Relaxed structures: P63/mmc Ho(10-11) on Pnma TiSi(001)

2 cells of Ho(10-11) on 2 of TiSi(001), with [1-210] along [010]; the film is strained by +2.2% and +0.9% in the plane and −1.1% along its normal. The learned potential PET-MAD placed the film on the substrate, for up to three pairs of terminations. DFT then relaxed up to 6 Å on each side of the interface, with the rest of the substrate held and the rest of the film rigid, and the same atoms of each slab alone.

The interface (Ho20Si20Ti20), relaxed in r2SCAN+rVV10:
60
Lattice="3.6269 0 0 0 12.9997 0 0 0 38.4" pbc="T T F"
Si 2.719 0.216 7.005
Si 2.719 6.716 7.005
Ti 0.904 1.908 7.103
Ti 0.904 8.408 7.103
Si 2.718 3.554 7.929
Si 2.718 10.054 7.929
Ti 0.905 5.382 8.165
Ti 0.905 11.882 8.165
Ti 2.719 1.163 9.453
Si 0.906 2.981 9.487
Ti 2.719 7.663 9.453
Si 0.906 9.481 9.487
Ti 2.72 4.403 10.612
Si 0.906 6.213 10.563
Ti 2.72 10.903 10.612
Si 0.906 12.713 10.563
Ti 0.907 2.107 11.9
Ti 0.907 8.607 11.9
Si 2.72 0.286 11.983
Si 2.72 6.786 11.983
Si 2.72 3.536 13.033
Si 2.72 10.036 13.033
Ti 0.905 5.35 13.102
Ti 0.908 11.849 13.102
Ti 2.727 1.149 14.391
Ti 2.714 7.649 14.391
Si 0.911 2.967 14.485
Si 0.902 9.466 14.485
Si 0.901 6.219 15.499
Si 0.914 12.719 15.498
Ti 2.727 4.372 15.644
Ti 2.715 10.872 15.644
Ti 0.954 2.126 16.892
Ti 0.862 8.627 16.893
Si 2.745 0.299 16.983
Si 2.697 6.799 16.984
Ti 0.901 5.247 17.907
Ti 0.915 11.745 17.906
Si 2.787 3.39 18.216
Si 2.657 9.889 18.218
Ho 2.935 0.779 19.786
Ho 2.51 7.278 19.788
Ho 1.254 3.802 20.509
Ho 0.571 10.302 20.509
Ho 0.056 5.957 22.755
Ho 1.783 12.453 22.755
Ho 3.503 2.369 23.133
Ho 1.962 8.872 23.132
Ho 1.826 4.335 25.332
Ho 0.013 10.834 25.332
Ho 1.826 0.825 25.78
Ho 0.013 7.325 25.78
Ho 0.016 2.776 28.112
Ho 1.83 9.275 28.112
Ho 1.829 5.777 28.596
Ho 0.015 12.277 28.596
Ho 1.831 1.269 30.758
Ho 0.018 7.769 30.758
Ho 0.016 4.264 31.193
Ho 1.83 10.764 31.193

The strained slab of P63/mmc Ho(10-11) alone (Ho20), relaxed in r2SCAN+rVV10:
20
Lattice="3.6269 0 0 0 12.9997 0 0 0 25.6" pbc="T T F"
Ho 0.021 0.992 7.363
Ho 1.837 7.491 7.363
Ho 1.836 3.92 7.746
Ho 0.024 10.42 7.746
Ho 0.023 5.894 9.877
Ho 1.836 12.394 9.877
Ho 0.023 2.419 10.345
Ho 1.837 8.919 10.345
Ho 1.837 4.359 12.577
Ho 0.023 10.859 12.577
Ho 1.837 0.85 13.024
Ho 0.023 7.349 13.024
Ho 0.027 2.8 15.356
Ho 1.84 9.3 15.356
Ho 1.839 5.801 15.84
Ho 0.026 12.301 15.84
Ho 1.841 1.294 18.002
Ho 0.028 7.794 18.002
Ho 0.027 4.289 18.437
Ho 1.84 10.789 18.437
